Relaxed structures from a DFT study of these cases:
- H2 adsorbed on Cu2O(100) with 5.6 bridging OH per nm² (a model of copper's native oxide), carrying the product of O-H* + Ru(PhEt)(Et-chd) → O-Ru(PhEt)(Et-chd·H)*
- the reaction Ru(PhEt)(Et-chd·H)* + H2 → Ru(Et-chd·H)(H2)* + PhEt on Cu2O(100) with 5.6 bridging OH per nm² (a model of copper's native oxide), carrying the product of O-H* + Ru(PhEt)(Et-chd) → O-Ru(PhEt)(Et-chd·H)*
- the reaction Ru(PhEt)(Et-chd·H)* + H2 → RuH(PhEt)* + Et-chd·H2 on Cu2O(100) with 5.6 bridging OH per nm² (a model of copper's native oxide), carrying the product of O-H* + Ru(PhEt)(Et-chd) → O-Ru(PhEt)(Et-chd·H)*
- the reaction Ru(PhEt)(Et-chd·H)* + H2 → RuH(PhEt)(Et-chd·H)* + H* (with that H on an atom that held the fragment) on Cu2O(100) with 5.6 bridging OH per nm² (a model of copper's native oxide), carrying the product of O-H* + Ru(PhEt)(Et-chd) → O-Ru(PhEt)(Et-chd·H)*

They can include metastable forms and reference structures, such as a clean host or a free molecule. Learned potentials proposed many of the starting structures, and made any amorphous part.

A slab (C16Cu64H38O40Ru), relaxed in r2SCAN+rVV10 with the first 56 atoms held:
159
Lattice="11.9648 0 0 0 11.9648 0 0 0 30" pbc="T T F"
H 2.984 0.804 6.008
H 8.967 0.816 6.012
H 5.975 3.802 6.002
H 11.955 3.81 6.005
H 2.991 6.791 6.003
H 8.97 6.787 6
H -0.001 9.783 6.015
H 5.982 9.79 6.003
O 5.976 2.989 6.521
O 11.957 2.994 6.521
O 2.989 5.976 6.522
O 8.971 5.975 6.521
O 5.98 8.975 6.521
O 11.962 8.967 6.53
O 2.984 11.954 6.526
O 8.966 11.963 6.525
Cu 1.565 0.014 7.71
Cu 4.402 0.014 7.711
Cu 7.549 0.019 7.712
Cu 10.384 0.017 7.71
Cu 1.411 3.013 7.706
Cu 4.558 3.011 7.706
Cu 7.394 3.013 7.707
Cu 10.54 3.014 7.707
Cu 1.57 6.001 7.706
Cu 4.406 5.999 7.708
Cu 7.552 5.999 7.706
Cu 10.388 6.001 7.708
Cu 1.416 8.988 7.714
Cu 4.563 8.997 7.706
Cu 7.397 8.995 7.708
Cu 10.542 8.988 7.713
O 5.975 0.001 8.656
O 2.984 2.988 8.651
O 8.967 2.99 8.653
O 5.98 5.982 8.652
O 11.962 5.983 8.652
O 2.992 8.972 8.655
O 8.968 8.971 8.656
O 11.957 11.963 8.655
Cu 2.983 1.487 9.714
Cu 5.978 1.505 9.71
Cu 8.969 1.488 9.714
Cu 11.958 1.503 9.708
Cu 2.985 4.491 9.708
Cu 5.98 4.481 9.716
Cu 8.97 4.493 9.71
Cu 11.96 4.482 9.714
Cu 2.989 7.469 9.715
Cu 5.978 7.486 9.708
Cu 8.969 7.469 9.718
Cu 11.961 7.485 9.71
Cu 2.986 10.476 9.71
Cu 5.977 10.464 9.718
Cu 8.969 10.476 9.71
Cu 11.958 10.46 9.715
O 3.036 0.002 10.798
O 0.014 2.99 10.788
O 5.972 2.988 10.778
O 3.102 5.978 10.786
O 8.974 5.974 10.793
O 5.996 8.97 10.796
O 11.901 8.97 10.787
O 8.833 11.961 10.789
Cu 1.458 0.018 11.757
Cu 10.464 2.944 11.835
Cu 7.456 2.958 11.841
Cu 1.531 3.051 11.836
Cu 10.529 5.947 11.787
Cu 1.597 5.991 11.833
Cu 1.465 8.977 11.806
Cu 10.36 11.952 11.807
Cu 4.51 3.042 11.871
Cu 4.572 6.049 11.903
Cu 7.526 6.049 11.928
Cu 7.459 8.938 11.907
Cu 4.5 8.984 11.868
Cu 10.412 8.97 11.874
Cu 4.479 11.878 11.955
Cu 7.402 11.851 11.954
O 11.899 0.013 12.802
O 8.948 2.903 12.889
O 3.026 3.133 12.928
O 0.075 5.951 12.853
O 2.961 9.021 12.869
O 6.046 6.12 13.015
O 8.94 8.914 12.986
O 5.943 11.756 13.081
Cu 2.713 10.642 13.721
Cu 2.745 1.54 13.778
Cu 11.923 1.573 13.787
Cu 0.081 4.367 13.796
Cu 6.017 4.46 13.804
Cu 9.215 4.458 13.811
Cu 9.338 7.283 13.759
Cu 0.097 7.549 13.781
Cu 11.933 10.404 13.771
Cu 5.988 1.448 13.868
Cu 8.999 1.354 13.875
Cu 3.013 4.678 13.925
Cu 2.96 7.454 13.85
Cu 9.039 10.527 13.876
Cu 5.674 7.62 14.048
Cu 5.773 10.262 14.173
O 2.276 0.111 14.836
O 6.011 2.977 14.917
O 11.95 2.972 15.014
O 9.553 5.859 14.958
O 0.046 8.979 14.967
O 2.892 6.085 15.118
O 9.056 11.931 15.096
H 10.48 5.782 15.227
O 5.41 8.895 15.319
H 6.829 2.966 15.431
H 7.579 6.907 15.444
H 0.888 9.024 15.44
H 0.813 2.925 15.51
H 9.914 11.952 15.54
H 2.812 0.093 15.636
H 3.692 6.188 15.651
H 3.101 9.302 15.718
H 8.937 9.113 15.816
H 4.416 11.168 15.915
H 5.751 5.498 16.299
H 9.989 7.869 16.42
C 7.33 6.976 16.497
H 6.909 11.262 16.544
C 9.25 8.608 16.743
C 3.123 9.624 16.766
C 4.073 10.831 16.902
H 5.472 1.283 16.979
C 6.244 6.197 16.968
H 2.099 9.905 17.064
H 10.791 10.031 17.143
C 8.065 7.877 17.299
Ru 5.754 8.351 17.343
H 3.574 11.682 17.391
H 3.084 7.577 17.539
C 6.486 11.399 17.548
C 3.637 8.512 17.643
C 6.164 0.918 17.741
H 7.078 1.511 17.661
C 9.924 9.615 17.658
C 5.295 10.495 17.716
H 9.259 10.439 17.922
C 5.831 6.345 18.315
H 7.261 11.099 18.259
C 7.56 8.07 18.603
H 10.281 9.148 18.58
H 5.722 1.105 18.724
H 4.997 5.773 18.703
C 5.101 9.742 18.885
C 6.508 7.263 19.134
C 3.772 9.05 19.066
H 8.006 8.823 19.242
H 2.951 9.717 19.384
H 5.809 9.833 19.705
H 3.852 8.25 19.805
H 6.169 7.428 20.149

A slab (C16Cu64H40O40Ru), relaxed in r2SCAN+rVV10 with the first 56 atoms held:
161
Lattice="11.9648 0 0 0 11.9648 0 0 0 30" pbc="T T F"
H 2.984 0.804 6.008
H 8.967 0.816 6.012
H 5.975 3.802 6.002
H 11.955 3.81 6.005
H 2.991 6.791 6.003
H 8.97 6.787 6
H -0.001 9.783 6.015
H 5.982 9.79 6.003
O 5.976 2.989 6.521
O 11.957 2.994 6.521
O 2.989 5.976 6.522
O 8.971 5.975 6.521
O 5.98 8.975 6.521
O 11.962 8.967 6.53
O 2.984 11.954 6.526
O 8.966 11.963 6.525
Cu 1.565 0.014 7.71
Cu 4.402 0.014 7.711
Cu 7.549 0.019 7.712
Cu 10.384 0.017 7.71
Cu 1.411 3.013 7.706
Cu 4.558 3.011 7.706
Cu 7.394 3.013 7.707
Cu 10.54 3.014 7.707
Cu 1.57 6.001 7.706
Cu 4.406 5.999 7.708
Cu 7.552 5.999 7.706
Cu 10.388 6.001 7.708
Cu 1.416 8.988 7.714
Cu 4.563 8.997 7.706
Cu 7.397 8.995 7.708
Cu 10.542 8.988 7.713
O 5.975 0.001 8.656
O 2.984 2.988 8.651
O 8.967 2.99 8.653
O 5.98 5.982 8.652
O 11.962 5.983 8.652
O 2.992 8.972 8.655
O 8.968 8.971 8.656
O 11.957 11.963 8.655
Cu 2.983 1.487 9.714
Cu 5.978 1.505 9.71
Cu 8.969 1.488 9.714
Cu 11.958 1.503 9.708
Cu 2.985 4.491 9.708
Cu 5.98 4.481 9.716
Cu 8.97 4.493 9.71
Cu 11.96 4.482 9.714
Cu 2.989 7.469 9.715
Cu 5.978 7.486 9.708
Cu 8.969 7.469 9.718
Cu 11.961 7.485 9.71
Cu 2.986 10.476 9.71
Cu 5.977 10.464 9.718
Cu 8.969 10.476 9.71
Cu 11.958 10.46 9.715
O 3.035 0.002 10.798
O 0.012 2.99 10.788
O 5.976 2.989 10.778
O 3.101 5.978 10.786
O 8.974 5.974 10.793
O 5.992 8.971 10.796
O 11.911 8.97 10.787
O 8.832 11.961 10.789
Cu 1.458 0.02 11.758
Cu 10.462 2.94 11.836
Cu 7.458 2.955 11.844
Cu 1.53 3.051 11.834
Cu 10.53 5.949 11.785
Cu 1.596 5.989 11.834
Cu 1.474 8.978 11.81
Cu 10.358 11.951 11.807
Cu 4.513 3.04 11.869
Cu 4.571 6.049 11.901
Cu 7.526 6.05 11.927
Cu 7.456 8.942 11.906
Cu 4.501 8.987 11.872
Cu 10.419 8.973 11.869
Cu 4.477 11.881 11.957
Cu 7.401 11.854 11.954
O 11.897 0.013 12.802
O 8.949 2.895 12.894
O 3.027 3.129 12.923
O 0.074 5.951 12.854
O 2.966 9.024 12.879
O 6.045 6.122 13.013
O 8.944 8.92 12.976
O 5.942 11.762 13.081
Cu 2.708 10.647 13.724
Cu 2.744 1.538 13.778
Cu 11.921 1.573 13.788
Cu 0.082 4.368 13.796
Cu 6.021 4.465 13.808
Cu 9.215 4.455 13.808
Cu 9.332 7.289 13.752
Cu 0.1 7.549 13.781
Cu 11.936 10.404 13.771
Cu 8.995 1.346 13.88
Cu 5.995 1.453 13.869
Cu 3.021 4.673 13.92
Cu 2.969 7.451 13.851
Cu 9.03 10.524 13.882
Cu 5.698 7.619 14.057
Cu 5.801 10.264 14.173
O 2.274 0.115 14.843
O 6.018 2.981 14.919
O 9.552 5.863 14.946
O 11.952 2.973 15.015
O 0.056 8.98 14.967
O 2.909 6.08 15.115
O 9.051 11.925 15.104
H 10.48 5.792 15.212
O 5.453 8.898 15.324
H 6.835 2.97 15.435
H 0.902 9.025 15.433
H 0.816 2.923 15.509
H 7.596 6.88 15.474
H 9.91 11.944 15.546
H 2.818 0.096 15.638
H 3.715 6.18 15.64
H 3.136 9.299 15.707
H 9.019 9.003 15.787
H 4.437 11.177 15.903
H 5.753 5.5 16.346
C 7.347 6.965 16.526
H 10.051 7.812 16.52
H 6.927 11.281 16.541
C 9.295 8.566 16.759
C 3.149 9.626 16.752
C 4.094 10.838 16.89
H 5.484 1.299 16.977
C 6.253 6.203 17.006
H 2.123 9.906 17.043
H 10.807 10.032 17.115
C 8.092 7.868 17.317
Ru 5.781 8.363 17.353
H 3.589 11.687 17.376
H 3.113 7.584 17.537
C 6.502 11.417 17.545
C 3.662 8.521 17.639
C 9.926 9.641 17.627
C 6.176 0.934 17.74
H 7.088 1.53 17.662
C 5.314 10.51 17.711
H 9.241 10.471 17.806
H 7.276 11.118 18.257
C 5.84 6.376 18.35
C 7.588 8.086 18.617
H 10.253 9.245 18.592
H 5.732 1.118 18.722
H 4.999 5.821 18.747
C 5.116 9.762 18.882
C 3.788 9.068 19.06
C 6.527 7.297 19.158
H 8.04 8.843 19.247
H 2.963 9.733 19.37
H 5.821 9.861 19.704
H 3.867 8.271 19.803
H 6.19 7.479 20.17
H 9 11.133 20.489
H 8.35 11.271 20.818

A slab (C16Cu64H38O40Ru), relaxed in r2SCAN+rVV10 with the first 56 atoms held:
159
Lattice="11.9648 0 0 0 11.9648 0 0 0 30" pbc="T T F"
H 2.984 0.804 6.008
H 8.967 0.816 6.012
H 5.975 3.802 6.002
H 11.955 3.81 6.005
H 2.991 6.791 6.003
H 8.97 6.787 6
H -0.001 9.783 6.015
H 5.982 9.79 6.003
O 5.976 2.989 6.521
O 11.957 2.994 6.521
O 2.989 5.976 6.522
O 8.971 5.975 6.521
O 5.98 8.975 6.521
O 11.962 8.967 6.53
O 2.984 11.954 6.526
O 8.966 11.963 6.525
Cu 1.565 0.014 7.71
Cu 4.402 0.014 7.711
Cu 7.549 0.019 7.712
Cu 10.384 0.017 7.71
Cu 1.411 3.013 7.706
Cu 4.558 3.011 7.706
Cu 7.394 3.013 7.707
Cu 10.54 3.014 7.707
Cu 1.57 6.001 7.706
Cu 4.406 5.999 7.708
Cu 7.552 5.999 7.706
Cu 10.388 6.001 7.708
Cu 1.416 8.988 7.714
Cu 4.563 8.997 7.706
Cu 7.397 8.995 7.708
Cu 10.542 8.988 7.713
O 5.975 0.001 8.656
O 2.984 2.988 8.651
O 8.967 2.99 8.653
O 5.98 5.982 8.652
O 11.962 5.983 8.652
O 2.992 8.972 8.655
O 8.968 8.971 8.656
O 11.957 11.963 8.655
Cu 2.983 1.487 9.714
Cu 5.978 1.505 9.71
Cu 8.969 1.488 9.714
Cu 11.958 1.503 9.708
Cu 2.985 4.491 9.708
Cu 5.98 4.481 9.716
Cu 8.97 4.493 9.71
Cu 11.96 4.482 9.714
Cu 2.989 7.469 9.715
Cu 5.978 7.486 9.708
Cu 8.969 7.469 9.718
Cu 11.961 7.485 9.71
Cu 2.986 10.476 9.71
Cu 5.977 10.464 9.718
Cu 8.969 10.476 9.71
Cu 11.958 10.46 9.715
O 3.037 0.003 10.798
O 0.017 2.99 10.788
O 5.974 2.989 10.778
O 3.1 5.978 10.786
O 8.973 5.974 10.793
O 5.993 8.97 10.796
O 11.91 8.97 10.787
O 8.832 11.961 10.789
Cu 1.46 0.021 11.758
Cu 10.465 2.94 11.833
Cu 7.458 2.954 11.841
Cu 1.534 3.052 11.837
Cu 10.528 5.948 11.785
Cu 1.595 5.989 11.834
Cu 1.473 8.98 11.809
Cu 10.359 11.951 11.805
Cu 4.513 3.042 11.872
Cu 4.57 6.048 11.903
Cu 7.524 6.05 11.927
Cu 7.458 8.94 11.905
Cu 4.501 8.987 11.871
Cu 10.418 8.971 11.87
Cu 7.401 11.849 11.955
Cu 4.479 11.879 11.957
O 11.898 0.015 12.8
O 8.951 2.892 12.888
O 3.029 3.131 12.929
O 0.072 5.951 12.853
O 2.965 9.026 12.877
O 6.044 6.12 13.014
O 8.944 8.917 12.978
O 5.942 11.756 13.083
Cu 2.709 10.647 13.726
Cu 2.745 1.539 13.782
Cu 11.919 1.574 13.787
Cu 0.081 4.368 13.796
Cu 6.029 4.461 13.806
Cu 9.211 4.451 13.805
Cu 9.331 7.285 13.752
Cu 0.096 7.549 13.78
Cu 11.934 10.405 13.769
Cu 8.999 1.345 13.876
Cu 6 1.447 13.871
Cu 3.014 4.677 13.924
Cu 2.962 7.455 13.851
Cu 9.036 10.524 13.877
Cu 5.686 7.618 14.054
Cu 5.788 10.26 14.176
O 2.274 0.114 14.845
O 6.031 2.977 14.917
O 9.544 5.858 14.946
O 11.949 2.973 15.015
O 0.052 8.981 14.965
O 2.894 6.085 15.117
O 9.054 11.925 15.101
H 10.471 5.784 15.218
O 5.433 8.894 15.324
H 6.852 2.967 15.427
H 0.897 9.025 15.432
H 0.811 2.923 15.51
H 7.573 6.879 15.46
H 9.912 11.945 15.545
H 2.814 0.095 15.642
H 3.696 6.188 15.648
H 3.117 9.298 15.72
H 8.964 9.052 15.793
H 4.426 11.17 15.91
H 5.735 5.496 16.335
C 7.329 6.959 16.513
H 10.012 7.83 16.45
H 6.919 11.268 16.536
C 9.267 8.577 16.74
C 3.137 9.625 16.766
C 4.086 10.834 16.899
H 5.482 1.289 16.974
C 6.238 6.196 16.995
H 2.113 9.906 17.062
H 10.792 10.024 17.11
C 8.076 7.862 17.305
Ru 5.769 8.355 17.351
H 3.585 11.685 17.386
C 6.498 11.407 17.541
H 3.099 7.582 17.55
C 3.652 8.518 17.649
C 9.926 9.613 17.632
C 6.174 0.925 17.735
H 7.087 1.519 17.655
C 5.309 10.502 17.714
H 9.252 10.438 17.868
C 5.829 6.365 18.341
H 7.274 11.107 18.251
C 7.581 8.071 18.609
H 10.28 9.175 18.568
H 5.733 1.109 18.719
H 4.988 5.811 18.738
C 5.116 9.754 18.886
C 6.52 7.282 19.15
C 3.789 9.061 19.07
H 8.038 8.824 19.24
H 2.97 9.73 19.388
H 5.825 9.851 19.705
H 3.87 8.263 19.811
H 6.187 7.461 20.164

A slab (C16Cu64H38O40Ru), relaxed in r2SCAN+rVV10 with the first 56 atoms held:
159
Lattice="11.9648 0 0 0 11.9648 0 0 0 30" pbc="T T F"
H 2.984 0.804 6.008
H 8.967 0.816 6.012
H 5.975 3.802 6.002
H 11.955 3.81 6.005
H 2.991 6.791 6.003
H 8.97 6.787 6
H -0.001 9.783 6.015
H 5.982 9.79 6.003
O 5.976 2.989 6.521
O 11.957 2.994 6.521
O 2.989 5.976 6.522
O 8.971 5.975 6.521
O 5.98 8.975 6.521
O 11.962 8.967 6.53
O 2.984 11.954 6.526
O 8.966 11.963 6.525
Cu 1.565 0.014 7.71
Cu 4.402 0.014 7.711
Cu 7.549 0.019 7.712
Cu 10.384 0.017 7.71
Cu 1.411 3.013 7.706
Cu 4.558 3.011 7.706
Cu 7.394 3.013 7.707
Cu 10.54 3.014 7.707
Cu 1.57 6.001 7.706
Cu 4.406 5.999 7.708
Cu 7.552 5.999 7.706
Cu 10.388 6.001 7.708
Cu 1.416 8.988 7.714
Cu 4.563 8.997 7.706
Cu 7.397 8.995 7.708
Cu 10.542 8.988 7.713
O 5.975 0.001 8.656
O 2.984 2.988 8.651
O 8.967 2.99 8.653
O 5.98 5.982 8.652
O 11.962 5.983 8.652
O 2.992 8.972 8.655
O 8.968 8.971 8.656
O 11.957 11.963 8.655
Cu 2.983 1.487 9.714
Cu 5.978 1.505 9.71
Cu 8.969 1.488 9.714
Cu 11.958 1.503 9.708
Cu 2.985 4.491 9.708
Cu 5.98 4.481 9.716
Cu 8.97 4.493 9.71
Cu 11.96 4.482 9.714
Cu 2.989 7.469 9.715
Cu 5.978 7.486 9.708
Cu 8.969 7.469 9.718
Cu 11.961 7.485 9.71
Cu 2.986 10.476 9.71
Cu 5.977 10.464 9.718
Cu 8.969 10.476 9.71
Cu 11.958 10.46 9.715
O 3.035 0.002 10.798
O 0.013 2.99 10.788
O 5.976 2.989 10.778
O 3.1 5.978 10.786
O 8.973 5.974 10.793
O 5.992 8.97 10.796
O 11.91 8.97 10.787
O 8.832 11.961 10.789
Cu 1.457 0.02 11.759
Cu 10.463 2.939 11.836
Cu 7.458 2.954 11.843
Cu 1.53 3.051 11.835
Cu 10.529 5.948 11.785
Cu 1.595 5.989 11.834
Cu 1.472 8.979 11.81
Cu 10.358 11.951 11.807
Cu 4.513 3.041 11.87
Cu 4.57 6.047 11.903
Cu 7.524 6.049 11.927
Cu 7.456 8.94 11.906
Cu 4.5 8.987 11.871
Cu 10.418 8.973 11.87
Cu 4.476 11.878 11.957
Cu 7.4 11.851 11.954
O 11.897 0.012 12.803
O 8.95 2.893 12.893
O 3.027 3.128 12.924
O 0.073 5.951 12.853
O 2.965 9.024 12.878
O 6.044 6.12 13.014
O 8.943 8.919 12.977
O 5.941 11.757 13.081
Cu 2.706 10.647 13.723
Cu 2.746 1.538 13.779
Cu 11.919 1.572 13.788
Cu 0.081 4.367 13.796
Cu 6.024 4.462 13.807
Cu 9.213 4.453 13.807
Cu 9.331 7.288 13.753
Cu 0.096 7.549 13.781
Cu 2.966 7.451 13.85
Cu 11.935 10.403 13.771
Cu 8.995 1.345 13.879
Cu 5.995 1.449 13.868
Cu 3.018 4.673 13.92
Cu 9.024 10.522 13.883
Cu 5.697 7.617 14.058
Cu 5.803 10.261 14.176
O 2.277 0.114 14.845
O 6.024 2.977 14.918
O 9.549 5.861 14.946
O 11.95 2.972 15.014
O 0.052 8.979 14.967
O 2.904 6.08 15.114
O 9.043 11.924 15.104
H 10.477 5.788 15.213
O 5.454 8.895 15.327
H 6.845 2.965 15.428
H 0.898 9.023 15.434
H 0.814 2.922 15.508
H 7.582 6.865 15.474
H 2.822 0.094 15.639
H 3.708 6.182 15.641
H 9.9 11.94 15.55
H 3.136 9.297 15.705
H 8.995 8.994 15.785
H 4.441 11.17 15.91
H 5.736 5.492 16.346
C 7.335 6.95 16.526
H 10.036 7.805 16.507
H 6.934 11.271 16.566
C 9.28 8.556 16.754
C 3.147 9.621 16.751
C 4.093 10.831 16.895
H 5.484 1.287 16.981
C 6.239 6.192 17.006
H 2.12 9.902 17.039
H 10.785 10.029 17.1
C 8.082 7.852 17.317
Ru 5.774 8.353 17.355
H 3.588 11.68 17.38
H 3.104 7.577 17.529
C 3.655 8.512 17.636
C 9.913 9.63 17.621
C 6.498 11.408 17.564
H 7.077 1.523 17.689
C 5.309 10.498 17.72
C 6.165 0.925 17.754
H 9.225 10.455 17.813
H 7.263 11.112 18.287
C 5.826 6.367 18.35
C 7.583 8.068 18.619
H 10.254 9.23 18.579
H 5.707 1.108 18.729
H 4.982 5.816 18.746
C 5.107 9.746 18.888
C 3.778 9.053 19.059
C 6.519 7.283 19.158
H 8.039 8.822 19.248
H 2.955 9.719 19.371
H 5.808 9.842 19.713
H 3.854 8.253 19.799
H 6.182 7.466 20.171

A slab (C8Cu64H30O40Ru), relaxed in r2SCAN+rVV10 with the first 56 atoms held:
143
Lattice="11.9648 0 0 0 11.9648 0 0 0 30" pbc="T T F"
H 2.984 0.804 6.008
H 8.967 0.816 6.012
H 5.975 3.802 6.002
H 11.955 3.81 6.005
H 2.991 6.791 6.003
H 8.97 6.787 6
H -0.001 9.783 6.015
H 5.982 9.79 6.003
O 5.976 2.989 6.521
O 11.957 2.994 6.521
O 2.989 5.976 6.522
O 8.971 5.975 6.521
O 5.98 8.975 6.521
O 11.962 8.967 6.53
O 2.984 11.954 6.526
O 8.966 11.963 6.525
Cu 1.565 0.014 7.71
Cu 4.402 0.014 7.711
Cu 7.549 0.019 7.712
Cu 10.384 0.017 7.71
Cu 1.411 3.013 7.706
Cu 4.558 3.011 7.706
Cu 7.394 3.013 7.707
Cu 10.54 3.014 7.707
Cu 1.57 6.001 7.706
Cu 4.406 5.999 7.708
Cu 7.552 5.999 7.706
Cu 10.388 6.001 7.708
Cu 1.416 8.988 7.714
Cu 4.563 8.997 7.706
Cu 7.397 8.995 7.708
Cu 10.542 8.988 7.713
O 5.975 0.001 8.656
O 2.984 2.988 8.651
O 8.967 2.99 8.653
O 5.98 5.982 8.652
O 11.962 5.983 8.652
O 2.992 8.972 8.655
O 8.968 8.971 8.656
O 11.957 11.963 8.655
Cu 2.983 1.487 9.714
Cu 5.978 1.505 9.71
Cu 8.969 1.488 9.714
Cu 11.958 1.503 9.708
Cu 2.985 4.491 9.708
Cu 5.98 4.481 9.716
Cu 8.97 4.493 9.71
Cu 11.96 4.482 9.714
Cu 2.989 7.469 9.715
Cu 5.978 7.486 9.708
Cu 8.969 7.469 9.718
Cu 11.961 7.485 9.71
Cu 2.986 10.476 9.71
Cu 5.977 10.464 9.718
Cu 8.969 10.476 9.71
Cu 11.958 10.46 9.715
O 8.968 0.002 10.787
O 6.022 2.989 10.792
O 11.915 2.99 10.792
O 2.947 5.976 10.786
O 8.965 5.978 10.795
O 0.05 8.969 10.785
O 5.915 8.97 10.787
O 3.034 11.96 10.797
Cu 10.475 0.008 11.842
Cu 1.465 2.943 11.837
Cu 4.513 2.949 11.839
Cu 4.449 5.957 11.841
Cu 7.453 8.982 11.791
Cu 10.491 8.977 11.801
Cu 7.493 3.046 11.9
Cu 10.446 3.058 11.904
Cu 1.456 5.966 11.861
Cu 7.466 5.986 11.861
Cu 10.426 5.984 11.911
Cu 1.509 8.978 11.899
Cu 4.46 8.96 11.914
Cu 4.517 11.929 11.896
Cu 7.49 11.936 11.88
Cu 1.537 11.959 11.865
O 8.973 8.964 12.812
O 0.018 0.005 12.899
O 2.99 2.891 12.864
O 5.949 5.965 12.894
O 8.967 3.168 13.001
O 11.941 5.962 12.952
O 2.976 8.974 12.999
O 6.016 11.895 12.973
Cu 8.987 7.341 13.734
Cu 8.996 10.568 13.747
Cu 5.953 4.38 13.836
Cu 2.925 4.454 13.815
Cu 5.809 7.575 13.808
Cu 11.904 10.399 13.847
Cu 3.051 1.365 13.886
Cu 6.004 1.513 13.895
Cu 9.006 1.543 13.855
Cu 11.954 1.567 13.864
Cu 0.003 4.39 13.899
Cu 2.947 7.362 13.873
Cu 11.886 7.547 13.875
Cu 8.855 4.723 13.992
Cu 5.998 10.348 13.981
Cu 3.065 10.541 13.952
O 9.001 0.044 14.924
O 5.904 2.963 15.028
O 2.774 5.881 14.963
O 11.805 8.982 15.036
O 3.05 0 15.13
O 11.916 2.966 15.073
O 5.838 8.911 15.055
O 8.841 6.135 15.243
H 9.794 0.017 15.474
H 8.392 9.281 15.46
H 3.882 0.007 15.623
H 0.754 2.956 15.61
H 6.664 2.991 15.622
H 3.472 5.876 15.63
H 0.62 8.981 15.605
H 9.679 6.171 15.722
Ru 7.375 7.825 15.844
H 5.688 5.541 15.937
H 8.853 8.759 15.969
H 4.198 7.585 16.333
H 7.087 11.018 16.466
C 5.985 6.391 16.568
C 4.806 7.162 17.138
H 7.633 5.222 17.406
C 6.882 11.063 17.537
C 6.937 6.009 17.708
H 4.156 6.514 17.747
H 4.826 9.251 17.723
H 5.804 11.171 17.672
C 7.659 7.331 17.846
C 6.843 8.506 17.787
H 7.356 0 17.93
C 5.348 8.329 17.983
H 8.67 7.396 18.248
H 8.505 9.789 18.165
C 7.415 9.823 18.253
H 6.431 5.665 18.629
H 5.169 8.16 19.055
H 7.198 9.915 19.328

A slab (C8Cu64H30O40Ru), relaxed in r2SCAN+rVV10 with the first 56 atoms held:
143
Lattice="11.9648 0 0 0 11.9648 0 0 0 30" pbc="T T F"
H 2.984 0.804 6.008
H 8.967 0.816 6.012
H 5.975 3.802 6.002
H 11.955 3.81 6.005
H 2.991 6.791 6.003
H 8.97 6.787 6
H -0.001 9.783 6.015
H 5.982 9.79 6.003
O 5.976 2.989 6.521
O 11.957 2.994 6.521
O 2.989 5.976 6.522
O 8.971 5.975 6.521
O 5.98 8.975 6.521
O 11.962 8.967 6.53
O 2.984 11.954 6.526
O 8.966 11.963 6.525
Cu 1.565 0.014 7.71
Cu 4.402 0.014 7.711
Cu 7.549 0.019 7.712
Cu 10.384 0.017 7.71
Cu 1.411 3.013 7.706
Cu 4.558 3.011 7.706
Cu 7.394 3.013 7.707
Cu 10.54 3.014 7.707
Cu 1.57 6.001 7.706
Cu 4.406 5.999 7.708
Cu 7.552 5.999 7.706
Cu 10.388 6.001 7.708
Cu 1.416 8.988 7.714
Cu 4.563 8.997 7.706
Cu 7.397 8.995 7.708
Cu 10.542 8.988 7.713
O 5.975 0.001 8.656
O 2.984 2.988 8.651
O 8.967 2.99 8.653
O 5.98 5.982 8.652
O 11.962 5.983 8.652
O 2.992 8.972 8.655
O 8.968 8.971 8.656
O 11.957 11.963 8.655
Cu 2.983 1.487 9.714
Cu 5.978 1.505 9.71
Cu 8.969 1.488 9.714
Cu 11.958 1.503 9.708
Cu 2.985 4.491 9.708
Cu 5.98 4.481 9.716
Cu 8.97 4.493 9.71
Cu 11.96 4.482 9.714
Cu 2.989 7.469 9.715
Cu 5.978 7.486 9.708
Cu 8.969 7.469 9.718
Cu 11.961 7.485 9.71
Cu 2.986 10.476 9.71
Cu 5.977 10.464 9.718
Cu 8.969 10.476 9.71
Cu 11.958 10.46 9.715
O 8.968 0.002 10.787
O 6.025 2.988 10.792
O 11.913 2.99 10.792
O 2.948 5.976 10.786
O 8.969 5.978 10.795
O 0.054 8.969 10.784
O 5.912 8.97 10.788
O 3.036 11.96 10.796
Cu 10.475 0.006 11.842
Cu 1.463 2.942 11.835
Cu 4.515 2.949 11.839
Cu 4.452 5.958 11.841
Cu 7.451 8.982 11.788
Cu 10.492 8.978 11.796
Cu 7.495 3.044 11.901
Cu 10.446 3.057 11.907
Cu 1.459 5.966 11.864
Cu 7.47 5.987 11.861
Cu 10.43 5.982 11.912
Cu 1.51 8.976 11.902
Cu 4.461 8.96 11.92
Cu 4.519 11.927 11.896
Cu 7.49 11.936 11.881
Cu 1.539 11.957 11.865
O 8.973 8.966 12.806
O 0.019 0.001 12.897
O 2.99 2.891 12.86
O 5.952 5.963 12.893
O 8.967 3.168 13.005
O 11.944 5.962 12.955
O 2.975 8.973 13.004
O 6.017 11.89 12.974
Cu 8.992 7.339 13.723
Cu 9.002 10.565 13.748
Cu 5.96 4.377 13.833
Cu 2.933 4.453 13.815
Cu 5.81 7.572 13.809
Cu 11.902 10.395 13.847
Cu 3.049 1.366 13.883
Cu 6.007 1.511 13.89
Cu 9.01 1.541 13.855
Cu 11.958 1.563 13.862
Cu 0.011 4.388 13.899
Cu 2.965 7.36 13.877
Cu 11.881 7.547 13.877
Cu 8.854 4.728 13.99
Cu 5.998 10.341 13.98
Cu 3.065 10.541 13.955
O 9.012 0.042 14.924
O 5.911 2.96 15.026
O 2.797 5.878 14.966
O 11.795 8.981 15.039
O 3.049 0.002 15.13
O 11.924 2.963 15.071
O 5.842 8.906 15.06
O 8.846 6.141 15.242
H 8.413 9.279 15.437
H 9.808 0.017 15.469
H 3.881 0.011 15.622
H 0.763 2.951 15.606
H 6.674 2.985 15.616
H 3.5 5.868 15.629
H 0.61 8.98 15.609
H 9.687 6.179 15.715
Ru 7.386 7.825 15.842
H 5.717 5.532 15.945
H 8.855 8.773 15.975
H 4.217 7.571 16.344
H 7.079 11.02 16.465
C 6.01 6.384 16.575
C 4.83 7.15 17.148
H 7.666 5.223 17.413
C 6.884 11.062 17.539
C 6.968 6.01 17.712
H 4.839 9.238 17.739
H 5.807 11.162 17.684
H 4.183 6.5 17.758
C 7.685 7.335 17.843
C 6.862 8.505 17.787
H 7.354 0.003 17.928
C 5.369 8.319 17.992
H 8.522 9.797 18.145
H 8.698 7.406 18.239
C 7.432 9.826 18.247
H 6.466 5.668 18.636
H 5.199 8.145 19.064
H 7.229 9.915 19.325
